Relaxed structures: Fm-3m HfB12(110) on Im-3m W(110)

2 cells of HfB12(110) on 11 of W(110), with [1-10] along [1-13]; the film is strained by +0.6% and +0.6% in the plane and −0.1% along its normal. The learned potential PET-MAD placed the film on the substrate, for up to three pairs of terminations. DFT then relaxed up to 6 Å on each side of the interface, with the rest of the substrate held and the rest of the film rigid, and the same atoms of each slab alone.

The interface (96 B, 8 Hf and 66 W atoms), relaxed in r2SCAN+rVV10:
170
Lattice="0.9119 5.1584 0 -14.5901 2.5792 0 0 0 35.84" pbc="T T F"
W -7.294 1.292 6.68
W -4.559 1.292 6.68
W -1.823 1.292 6.68
W -13.677 3.871 6.68
W -10.942 3.871 6.68
W -8.206 3.871 6.68
W -5.47 3.871 6.68
W -2.735 3.871 6.68
W 0.001 3.872 6.68
W -11.854 6.451 6.68
W -9.118 6.451 6.68
W 0.001 0.001 8.831
W -11.853 2.58 8.831
W -9.118 2.58 8.831
W -6.382 2.58 8.831
W -3.646 2.58 8.831
W -0.911 2.58 8.831
W -12.765 5.16 8.831
W -10.029 5.16 8.831
W -7.294 5.16 8.831
W -4.558 5.16 8.831
W -1.822 5.16 8.831
W -7.295 1.29 11.059
W -4.559 1.29 11.059
W -1.824 1.29 11.059
W -13.678 3.869 11.059
W -10.943 3.869 11.059
W -8.207 3.869 11.059
W -5.471 3.869 11.059
W -2.736 3.869 11.059
W 0 3.869 11.059
W -11.854 6.448 11.059
W -9.119 6.448 11.059
W -14.58 2.58 13.315
W -11.873 2.561 13.303
W -9.131 2.566 13.29
W -6.389 2.586 13.274
W -3.636 2.597 13.281
W -0.897 2.59 13.307
W -12.771 5.148 13.32
W -10.047 5.138 13.305
W -7.307 5.155 13.285
W -4.563 5.175 13.277
W -1.805 5.176 13.296
W -7.297 1.291 15.517
W -4.575 1.34 15.474
W -1.805 1.327 15.537
W -10.968 3.795 15.544
W -8.202 3.834 15.502
W -5.458 3.906 15.489
W -2.722 3.951 15.488
W -9.141 6.413 15.501
W -13.681 3.849 15.59
W 0.021 3.891 15.575
W -11.864 6.409 15.586
W -3.587 2.709 17.633
W -6.315 2.604 17.708
W -9.996 4.929 17.702
W -7.387 5.147 17.666
W -1.931 5.351 17.72
W -9.063 2.48 17.818
W -0.952 2.765 17.772
W -0.077 0.056 17.894
W -11.815 2.316 17.857
W -12.765 5.065 17.918
W -4.616 5.225 17.868
B -4.503 1.712 19.302
B -6.378 4.203 19.312
B 0.226 1.774 19.411
B -11.405 3.973 19.388
B -0.895 4.538 19.422
B -11.085 5.727 19.448
B -9.143 6.263 19.365
B 0.505 3.543 19.489
B -4.307 3.622 19.477
B -7.308 2.667 19.58
B -13.049 3.283 19.71
B -12.46 6.671 19.765
B -5.995 1.382 20.105
B -5.204 4.856 20.322
Hf -2.05 2.472 20.439
Hf -9.2 3.883 20.528
B -6.719 4.165 21.037
B -4.492 2.026 21.076
B -11.683 3.603 21.062
B -14.201 4.054 21.085
B -1.348 4.973 21.063
B -8.847 6.382 21.066
B -7.006 2.425 21.217
B -4.14 3.766 21.19
B -11.63 5.486 21.177
B -13.572 5.84 21.206
B -0.937 0.72 21.897
B -3.415 1.005 21.922
B -10.717 2.454 21.93
B -7.717 5.26 21.916
B -8.328 1.841 22.035
B -5.572 3.126 22.025
B -2.804 4.415 21.98
B -12.806 4.523 22.018
B -0.132 4.143 22.11
B -10.258 5.923 22.092
B -1.678 3.393 22.834
B -2.026 1.732 22.854
B -9.36 3.026 22.912
B -9.086 4.695 22.872
Hf -5.009 5.732 22.934
Hf -12.37 7.058 23.142
B -0.936 0.604 23.707
B -3.429 1.046 23.73
B -10.776 2.322 23.717
B -5.535 3.184 23.702
B -12.819 4.494 23.707
B -7.622 5.335 23.703
B -8.28 1.94 23.795
B -0.344 4.027 23.811
B -2.811 4.433 23.768
B -10.132 5.738 23.827
B -4.463 2.09 24.575
B -6.931 2.533 24.585
B -11.758 3.379 24.575
B -14.226 3.823 24.585
B -6.617 4.279 24.585
B -1.438 5.114 24.637
B -13.912 5.569 24.585
B -8.733 6.404 24.637
B -4.116 3.81 24.669
B -11.411 5.099 24.669
Hf -1.858 2.491 25.368
Hf -9.153 3.781 25.368
B -5.843 1.45 25.469
B -13.137 2.74 25.469
B -5.226 4.931 25.47
B -12.521 6.221 25.47
B -4.402 2.146 26.338
B -11.697 3.436 26.338
B -1.479 5.09 26.285
B -8.774 6.38 26.285
B -6.965 2.507 26.365
B -14.26 3.797 26.365
B -6.657 4.259 26.369
B -13.952 5.548 26.369
B -4.151 3.902 26.517
B -11.446 5.192 26.517
B -1.021 0.569 27.245
B -3.32 1.134 27.176
B -8.316 1.859 27.245
B -10.615 2.424 27.176
B -0.466 3.976 27.183
B -7.761 5.266 27.183
B -5.557 3.172 27.334
B -12.853 4.461 27.334
B -2.797 4.574 27.399
B -10.092 5.863 27.399
Hf -5.122 5.814 27.706
Hf -12.417 7.104 27.706
B -2.005 1.635 28.406
B -9.3 2.925 28.406
B -1.644 3.355 28.462
B -8.939 4.645 28.462
B -3.741 0.839 28.791
B -11.037 2.128 28.791
B -6.267 2.739 28.751
B -13.562 4.029 28.751
B -0.374 4.584 28.84
B -7.669 5.874 28.84
B -0.429 0.771 29.038
B -7.724 2.061 29.038
B -2.328 4.577 29.191
B -9.623 5.867 29.191

The strained slab of Fm-3m HfB12(110) alone (96 B and 8 Hf atoms), relaxed in r2SCAN+rVV10:
104
Lattice="0.9119 5.1584 0 -14.5901 2.5792 0 0 0 24" pbc="T T F"
B -10.7 2.431 6.961
B -7.637 2.25 7.14
B -4.233 1.719 7.176
B -13.381 3.713 7.174
B -9.278 1.709 7.255
B -12.47 2.31 7.296
B -4.589 3.295 7.286
B 0.412 2.472 7.445
B -6.645 3.527 7.374
B -6.006 1.466 7.546
B -11.554 3.794 7.481
B -3.137 0.589 7.628
B -5.391 4.737 7.664
B -12.479 5.891 7.771
Hf -1.913 2.638 8.395
Hf -9.14 3.813 8.423
B -14.2 4.003 8.887
B -11.399 4.933 8.855
B -1.432 5.205 8.896
B -8.694 6.432 8.895
B -4.664 2.128 8.962
B -6.816 2.478 9.009
B -4.373 3.946 8.985
B -6.523 4.271 9.003
B -13.859 5.688 8.974
B -11.882 3.273 9.097
B -10.11 5.647 9.742
B -0.926 0.746 9.766
B -3.542 1.112 9.812
B -0.334 4.136 9.808
B -2.953 4.512 9.8
B -7.612 5.306 9.812
B -8.189 1.878 9.866
B -10.82 2.241 9.901
B -12.844 4.496 9.905
B -5.567 3.189 9.986
B -2.074 1.773 10.668
B -9.333 2.962 10.707
B -1.786 3.449 10.667
B -9.034 4.637 10.724
Hf -5.113 5.735 10.946
Hf -12.405 7.124 10.929
B -0.967 0.677 11.571
B -3.444 1.093 11.616
B -8.254 1.927 11.637
B -10.743 2.347 11.636
B -5.539 3.22 11.614
B -0.382 4.066 11.601
B -12.828 4.532 11.572
B -2.849 4.481 11.636
B -7.663 5.329 11.613
B -10.133 5.748 11.588
B -4.475 2.124 12.432
B -6.943 2.568 12.442
B -11.77 3.414 12.432
B -14.238 3.858 12.442
B -6.629 4.314 12.442
B -13.924 5.603 12.442
B -4.127 3.844 12.526
B -11.423 5.134 12.526
B -1.45 5.149 12.494
B -8.745 6.439 12.494
Hf -1.869 2.526 13.226
Hf -9.165 3.815 13.226
B -5.854 1.485 13.326
B -13.149 2.775 13.326
B -5.238 4.966 13.327
B -12.533 6.256 13.327
B -1.49 5.125 14.142
B -8.786 6.415 14.142
B -4.414 2.181 14.196
B -6.977 2.542 14.222
B -11.709 3.47 14.196
B -14.272 3.832 14.222
B -6.669 4.293 14.226
B -13.964 5.583 14.226
B -4.163 3.937 14.374
B -11.458 5.227 14.374
B -3.332 1.169 15.033
B -10.627 2.458 15.033
B -0.478 4.011 15.04
B -7.773 5.301 15.04
B -1.033 0.604 15.102
B -8.328 1.893 15.102
B -5.569 3.207 15.191
B -12.864 4.496 15.191
B -2.809 4.608 15.256
B -10.104 5.898 15.256
Hf -5.134 5.849 15.563
Hf -12.429 7.139 15.563
B -2.017 1.67 16.264
B -9.312 2.959 16.264
B -1.656 3.39 16.319
B -8.951 4.679 16.319
B -3.753 0.874 16.648
B -11.048 2.163 16.648
B -6.278 2.774 16.608
B -13.573 4.063 16.608
B -0.386 4.619 16.698
B -7.681 5.909 16.698
B -0.44 0.806 16.895
B -7.736 2.095 16.895
B -2.339 4.612 17.048
B -9.634 5.902 17.048

The interface (96 B, 8 Hf and 66 W atoms), relaxed in r2SCAN+rVV10:
170
Lattice="0.9119 5.1584 0 -14.5901 2.5792 0 0 0 35.84" pbc="T T F"
W -7.294 1.292 6.939
W -4.559 1.292 6.939
W -1.823 1.292 6.939
W -13.677 3.871 6.939
W -10.942 3.871 6.939
W -8.206 3.871 6.939
W -5.47 3.871 6.939
W -2.735 3.871 6.939
W 0.001 3.872 6.939
W -11.854 6.451 6.939
W -9.118 6.451 6.939
W 0.001 0.001 9.09
W -11.853 2.58 9.09
W -9.118 2.58 9.09
W -6.382 2.58 9.09
W -3.646 2.58 9.09
W -0.911 2.58 9.09
W -12.765 5.16 9.09
W -10.029 5.16 9.09
W -7.294 5.16 9.09
W -4.558 5.16 9.09
W -1.822 5.16 9.09
W -7.295 1.29 11.318
W -4.559 1.29 11.318
W -1.824 1.29 11.318
W -13.678 3.869 11.318
W -10.943 3.869 11.318
W -8.207 3.869 11.318
W -5.471 3.869 11.318
W -2.736 3.869 11.318
W 0 3.869 11.318
W -11.854 6.448 11.318
W -9.119 6.448 11.318
W -6.401 2.572 13.533
W -3.631 2.585 13.533
W -7.309 5.153 13.548
W -4.56 5.158 13.52
W -1.811 5.162 13.548
W -14.582 2.577 13.575
W -11.857 2.579 13.573
W -9.136 2.578 13.554
W -0.895 2.579 13.553
W -12.764 5.156 13.573
W -10.04 5.159 13.575
W -4.521 1.331 15.705
W -5.512 3.827 15.704
W -7.336 1.309 15.751
W -1.814 1.31 15.803
W -10.928 3.843 15.825
W -8.22 3.846 15.805
W -2.697 3.848 15.751
W -13.694 3.892 15.824
W -0.002 3.905 15.81
W -11.855 6.446 15.844
W -9.118 6.408 15.813
W -4.562 5.158 17.6
W -11.808 2.64 17.978
W -12.817 5.095 17.979
W -9.07 2.474 18.113
W -6.298 2.51 18.067
W -3.735 2.648 18.068
W -0.964 2.677 18.109
W -7.222 5.052 18.076
W -1.9 5.261 18.072
W -9.946 5.155 18.158
W 0.822 5.158 18.153
B -1.442 1.127 19.732
B -8.594 4.029 19.736
B 0.388 3.478 20.09
Hf -4.56 5.163 20.075
Hf -11.858 6.447 20.133
B -9.513 6.834 20.094
B -8.895 2.405 20.247
B -1.144 2.754 20.241
B -12.313 3.874 20.215
B -2.372 3.948 20.187
B -6.754 6.369 20.181
B -5.016 2.582 20.272
B -7.111 4.729 20.421
B -2.014 5.588 20.418
B 0.578 5.135 20.455
B -9.7 5.177 20.462
B -6.37 1.915 21.181
B -11.328 2.776 21.191
B -3.665 3.252 21.196
B -0.904 4.282 21.212
B -13.307 4.966 21.204
B -8.22 6.033 21.217
B -3.938 1.499 21.305
B -13.657 3.236 21.348
B -6.095 3.666 21.317
B -10.963 4.5 21.367
Hf -8.61 3.428 22.349
B -4.693 4.327 22.266
B -12.02 5.619 22.314
B -4.425 6.015 22.268
B -11.693 7.299 22.317
Hf -1.416 1.758 22.351
B -0.914 4.438 22.93
B -8.207 5.894 22.936
B -6.444 1.993 23.011
B -11.166 2.845 23.014
B -3.599 3.204 23.042
B -13.44 4.928 23.05
B -3.932 1.474 23.093
B -13.71 3.206 23.121
B -6.087 3.713 23.114
B -10.923 4.565 23.145
B 0.144 3.392 23.878
B -2.291 3.822 23.869
B -7.144 4.77 23.874
B 0.444 5.149 23.87
B -9.561 5.194 23.886
B -1.98 5.574 23.862
B -6.819 6.52 23.859
B -9.274 6.954 23.864
B -5.022 2.571 23.963
B -12.313 3.856 23.981
B -1.517 1.1 24.78
B -8.812 2.39 24.78
B -1.226 2.758 24.779
B -8.521 4.048 24.779
Hf -4.565 5.154 24.776
Hf -11.86 6.444 24.776
B 0.519 5.164 25.648
B -2.039 5.616 25.648
B -6.776 6.453 25.648
B -9.334 6.906 25.648
B -5.019 2.579 25.653
B 0.157 3.425 25.665
B -12.314 3.869 25.653
B -2.296 3.858 25.667
B -7.138 4.715 25.665
B -9.591 5.148 25.667
B -3.599 3.198 26.5
B -6.136 3.649 26.498
B -10.894 4.488 26.5
B -0.898 4.613 26.497
B -13.431 4.938 26.498
B -8.193 5.903 26.497
B -3.943 1.469 26.565
B -6.409 1.905 26.567
B -11.238 2.759 26.565
B -13.704 3.195 26.567
Hf -1.377 1.912 27.13
Hf -8.672 3.201 27.13
B -4.434 5.881 27.386
B -11.729 7.171 27.386
B -4.731 4.2 27.558
B -12.026 5.49 27.558
B -0.848 4.899 28.197
B -8.143 6.189 28.197
B -3.414 3.136 28.266
B -6.333 3.648 28.261
B -10.709 4.426 28.266
B -13.628 4.938 28.261
B -4.245 1.468 28.518
B -6.128 1.799 28.519
B -11.54 2.757 28.518
B -13.423 3.089 28.519
B -4.942 3.006 28.917
B -0.254 3.42 28.919
B -1.905 3.712 28.915
B -12.237 4.295 28.917
B -7.549 4.71 28.919
B 0.686 4.863 28.884
B -9.2 5.002 28.915
B -2.302 5.391 28.873
B -6.609 6.153 28.884
B -9.597 6.68 28.873

The strained slab of Fm-3m HfB12(110) alone (96 B and 8 Hf atoms), relaxed in r2SCAN+rVV10:
104
Lattice="0.9119 5.1584 0 -14.5901 2.5792 0 0 0 22.4" pbc="T T F"
B -1.286 2.511 6.662
B -8.56 3.797 6.662
Hf -4.603 4.948 6.715
Hf -11.899 6.236 6.718
B -1.549 0.924 6.779
B -8.848 2.215 6.779
B -4.992 2.747 7.128
B -12.287 4.034 7.135
B 0.6 4.944 7.055
B -2.199 5.444 7.056
B -6.692 6.238 7.055
B -9.492 6.729 7.055
B 0.094 3.364 7.189
B -2.27 3.789 7.175
B -7.193 4.658 7.179
B -9.559 5.072 7.185
B -4.176 1.43 7.922
B -6.21 1.789 7.922
B -11.466 2.716 7.925
B -13.51 3.077 7.925
B -0.879 4.737 7.988
B -8.173 6.027 7.988
B -3.575 3.107 8.111
B -6.198 3.571 8.111
B -10.869 4.394 8.113
B -13.496 4.858 8.114
B -4.731 4.222 8.967
B -12.026 5.509 8.966
B -4.435 5.896 9.014
B -11.73 7.184 9.014
Hf -1.357 1.976 9.182
Hf -8.667 3.268 9.182
B -0.907 4.571 9.711
B -8.203 5.86 9.711
B -3.932 1.479 9.778
B -6.421 1.918 9.778
B -11.229 2.767 9.78
B -13.714 3.206 9.781
B -3.614 3.205 9.871
B -6.127 3.65 9.872
B -10.911 4.495 9.875
B -13.421 4.938 9.876
B 0.143 3.439 10.65
B -2.281 3.868 10.649
B -7.154 4.729 10.648
B 0.485 5.19 10.639
B -2.002 5.63 10.638
B -6.811 6.48 10.638
B -9.297 6.919 10.639
B -5.027 2.545 10.74
B -12.322 3.833 10.742
B -9.577 5.157 10.65
B -1.52 1.097 11.549
B -8.815 2.387 11.549
B -1.229 2.755 11.548
B -8.524 4.045 11.548
Hf -4.568 5.151 11.544
Hf -11.863 6.441 11.544
B -5.022 2.576 12.422
B 0.155 3.422 12.434
B -12.317 3.866 12.422
B -2.299 3.855 12.435
B -7.14 4.712 12.434
B -9.594 5.145 12.435
B 0.516 5.161 12.417
B -2.042 5.613 12.416
B -6.779 6.45 12.417
B -9.337 6.903 12.416
B -3.946 1.466 13.334
B -6.412 1.903 13.336
B -11.241 2.756 13.334
B -13.707 3.192 13.336
B -3.602 3.196 13.269
B -6.139 3.646 13.267
B -10.897 4.485 13.269
B -0.901 4.611 13.266
B -13.434 4.936 13.267
B -8.196 5.9 13.266
Hf -1.379 1.909 13.899
Hf -8.675 3.199 13.899
B -4.437 5.879 14.155
B -11.732 7.168 14.155
B -4.734 4.197 14.327
B -12.029 5.487 14.327
B -3.417 3.133 15.035
B -6.335 3.645 15.029
B -10.712 4.423 15.035
B -13.63 4.935 15.029
B -0.851 4.896 14.965
B -8.146 6.186 14.965
B -4.247 1.465 15.287
B -6.131 1.797 15.287
B -11.542 2.754 15.287
B -13.426 3.086 15.287
B -2.305 5.388 15.642
B -9.6 6.677 15.642
B -4.944 3.003 15.686
B -0.257 3.418 15.687
B -1.908 3.71 15.684
B -12.24 4.293 15.686
B -7.552 4.707 15.687
B 0.683 4.86 15.653
B -9.203 4.999 15.684
B -6.612 6.15 15.653

The interface (96 B, 8 Hf and 66 W atoms), relaxed in r2SCAN+rVV10:
170
Lattice="0.9119 5.1584 0 -14.5901 2.5792 0 0 0 35.84" pbc="T T F"
W -7.294 1.292 6.901
W -4.559 1.292 6.901
W -1.823 1.292 6.901
W -13.677 3.871 6.901
W -10.942 3.871 6.901
W -8.206 3.871 6.901
W -5.47 3.871 6.901
W -2.735 3.871 6.901
W 0.001 3.872 6.901
W -11.854 6.451 6.901
W -9.118 6.451 6.901
W 0.001 0.001 9.052
W -11.853 2.58 9.052
W -9.118 2.58 9.052
W -6.382 2.58 9.052
W -3.646 2.58 9.052
W -0.911 2.58 9.052
W -12.765 5.16 9.052
W -10.029 5.16 9.052
W -7.294 5.16 9.052
W -4.558 5.16 9.052
W -1.822 5.16 9.052
W -7.295 1.29 11.28
W -4.559 1.29 11.28
W -1.824 1.29 11.28
W -13.678 3.869 11.28
W -10.943 3.869 11.28
W -8.207 3.869 11.28
W -5.471 3.869 11.28
W -2.736 3.869 11.28
W 0 3.869 11.28
W -11.854 6.448 11.28
W -9.119 6.448 11.28
W -11.866 2.579 13.502
W -9.112 2.587 13.502
W -6.376 2.585 13.516
W -3.637 2.58 13.524
W -0.911 2.571 13.523
W -12.779 5.152 13.516
W -10.032 5.165 13.504
W -7.285 5.17 13.514
W -4.556 5.16 13.511
W -1.823 5.156 13.525
W 0.902 5.152 13.53
W -4.57 1.279 15.743
W -10.922 3.885 15.714
W -8.186 3.928 15.72
W -2.726 3.862 15.744
W -11.869 6.421 15.741
W -9.132 6.468 15.711
W -7.295 1.306 15.759
W -1.824 1.274 15.797
W -13.691 3.851 15.765
W -5.481 3.86 15.77
W 0.008 3.854 15.778
W -9.063 2.671 17.82
W -11.893 2.558 17.874
W -12.725 5.049 17.936
W -0.87 2.479 18.034
W -3.611 2.622 17.96
W -6.347 2.688 17.979
W -1.909 5.142 17.96
W -4.573 5.213 17.965
W -7.295 5.285 18.011
W 0.847 5.046 18.091
W -10.009 5.175 18.06
B -4.476 1.125 19.614
B -1.539 0.819 19.654
B -9.062 1.759 19.78
B -11.185 3.804 19.771
B -13.66 5.814 19.814
B -2.045 2.536 19.937
B -9.208 3.618 19.931
B -6.306 4.207 19.873
B -10.753 7.167 19.954
B -3.813 2.679 20.141
B -5.084 5.455 20.419
B 0.335 4.732 20.502
B -7.068 5.742 20.485
B -12.391 4.894 20.611
B -12.261 6.715 20.648
B -3.002 1.199 20.655
B -10.327 2.579 20.825
B -0.524 3.084 20.779
B -4.935 3.741 20.905
B -7.812 4.193 20.901
B -6.54 2.983 21.333
B -6.829 1.306 21.514
B -13.848 4.356 21.506
B -14.065 2.68 21.677
Hf -10.078 5.368 21.683
Hf -2.587 3.955 21.904
B -0.107 4.458 22.294
B -4.803 5.192 22.256
B -7.428 5.627 22.256
B -3.073 1.352 22.375
B -12.413 4.962 22.411
B -0.375 2.74 22.482
B -10.317 2.756 22.468
B -12.153 6.704 22.509
B -5.347 3.536 22.57
B -7.462 3.884 22.578
B -3.538 5.855 23.248
B -8.381 6.697 23.225
B -11.737 2.114 23.338
B -1.692 2.062 23.286
B -4.213 2.458 23.306
B -11.436 3.855 23.274
B -6.212 4.839 23.327
B -1.05 5.473 23.291
B -13.562 5.998 23.317
B -8.837 3.24 23.358
B -10.013 4.439 24.105
B -2.766 3.156 24.162
Hf -13.94 3.47 24.204
B -2.451 4.823 24.192
B -9.737 6.116 24.157
Hf -6.649 2.162 24.392
B -6.233 4.704 25.027
B -13.528 5.993 25.027
B -1.68 2.092 25.081
B -4.108 2.52 25.079
B -8.975 3.382 25.081
B -11.403 3.81 25.079
B -1.062 5.501 25.086
B -3.518 5.934 25.088
B -8.357 6.791 25.086
B -10.813 7.224 25.088
B -0.362 2.76 25.872
B -5.117 3.6 25.865
B -7.657 4.05 25.872
B -12.412 4.89 25.865
B -3.055 1.39 26.022
B -10.35 2.68 26.022
B -0.051 4.483 25.955
B -4.817 5.322 25.953
B -7.346 5.772 25.955
B -12.112 6.612 25.953
Hf -2.613 3.966 26.528
Hf -9.908 5.255 26.528
B -6.824 1.339 26.682
B -14.118 2.628 26.682
B -6.527 3.015 26.704
B -13.822 4.304 26.704
B -0.372 2.848 27.624
B -5.069 3.677 27.616
B -7.667 4.138 27.624
B -12.364 4.967 27.616
B -3.076 1.224 27.748
B -10.371 2.514 27.748
B 0.205 4.554 27.791
B -5.019 5.477 27.787
B -7.09 5.843 27.791
B -12.314 6.766 27.787
B -1.624 2.163 28.59
B -4.111 2.607 28.566
B -8.919 3.453 28.59
B -11.406 3.897 28.566
B -6.255 4.534 28.554
B -13.55 5.823 28.554
B -1.745 0.502 28.668
B -4.574 1.002 28.66
B -9.04 1.791 28.668
B -11.869 2.292 28.66
Hf -6.65 2.291 28.928
Hf -13.945 3.581 28.928
B -2.405 5.024 28.925
B -9.7 6.314 28.925
B -2.687 3.402 29.021
B -9.982 4.692 29.021

The strained slab of Fm-3m HfB12(110) alone (96 B and 8 Hf atoms), relaxed in r2SCAN+rVV10:
104
Lattice="0.9119 5.1584 0 -14.5901 2.5792 0 0 0 22.4" pbc="T T F"
B -4.577 1.11 6.647
B -9.016 1.896 6.646
B -2.045 2.218 6.58
B -3.723 2.528 6.578
B -9.333 3.52 6.578
B -11.015 3.803 6.58
B -1.751 0.59 6.659
B -11.849 2.374 6.66
B -6.299 4.319 6.746
B -13.594 5.607 6.751
B 0.161 4.517 7.128
B -5.03 5.456 7.116
B -7.1 5.822 7.115
B -12.299 6.719 7.129
B -0.562 2.811 7.298
B -4.909 3.595 7.305
B -7.853 4.116 7.306
B -12.206 4.868 7.297
B -3.115 1.115 7.501
B -10.388 2.401 7.501
B -6.521 3.063 7.988
B -13.819 4.337 7.97
B -6.815 1.396 8.115
B -14.114 2.669 8.099
Hf -2.572 4.05 8.341
Hf -9.894 5.344 8.341
B -0.379 2.775 9.071
B -5.083 3.619 9.072
B -7.681 4.078 9.072
B 0.117 4.513 9.09
B -12.389 4.899 9.071
B -4.964 5.42 9.091
B -7.176 5.81 9.09
B -12.26 6.702 9.091
B -3.083 1.239 9.173
B -10.375 2.528 9.173
B -1.698 2.108 9.923
B -4.08 2.534 9.922
B -8.995 3.403 9.923
B -11.378 3.82 9.922
B -1.835 0.347 9.995
B -4.561 0.835 9.999
B -9.126 1.641 9.998
B -11.854 2.118 9.996
B -6.259 4.55 9.956
B -13.553 5.842 9.957
B -2.434 4.904 10.741
B -9.728 6.194 10.741
B -2.728 3.225 10.8
B -10.027 4.516 10.8
Hf -6.675 2.16 11.011
Hf -13.972 3.445 11.003
B -1.972 0.35 11.748
B -4.428 0.783 11.749
B -9.267 1.639 11.748
B -11.723 2.072 11.749
B -1.678 2.099 11.742
B -4.106 2.527 11.741
B -8.973 3.389 11.742
B -11.401 3.816 11.741
B -6.231 4.71 11.688
B -13.526 6 11.688
B -0.36 2.767 12.533
B -5.115 3.607 12.526
B -7.655 4.057 12.533
B -12.41 4.897 12.526
B -0.049 4.489 12.616
B -4.815 5.329 12.615
B -7.344 5.779 12.616
B -12.11 6.619 12.615
B -3.053 1.397 12.684
B -10.348 2.687 12.684
Hf -2.611 3.973 13.189
Hf -9.906 5.262 13.189
B -6.821 1.346 13.343
B -14.117 2.635 13.343
B -6.525 3.022 13.366
B -13.82 4.311 13.366
B -0.37 2.855 14.285
B -5.067 3.684 14.277
B -7.665 4.145 14.285
B -12.362 4.974 14.277
B -3.074 1.231 14.409
B -10.369 2.521 14.409
B -5.017 5.484 14.448
B -12.312 6.773 14.448
B 0.207 4.561 14.453
B -7.088 5.85 14.453
B -4.109 2.614 15.227
B -11.404 3.903 15.227
B -6.253 4.54 15.215
B -13.548 5.83 15.215
B -1.743 0.508 15.33
B -4.572 1.009 15.322
B -9.038 1.798 15.33
B -1.622 2.17 15.251
B -11.867 2.299 15.322
B -8.918 3.46 15.251
Hf -6.648 2.298 15.589
Hf -13.943 3.588 15.589
B -2.403 5.031 15.587
B -9.698 6.321 15.587
B -2.684 3.409 15.682
B -9.98 4.699 15.682
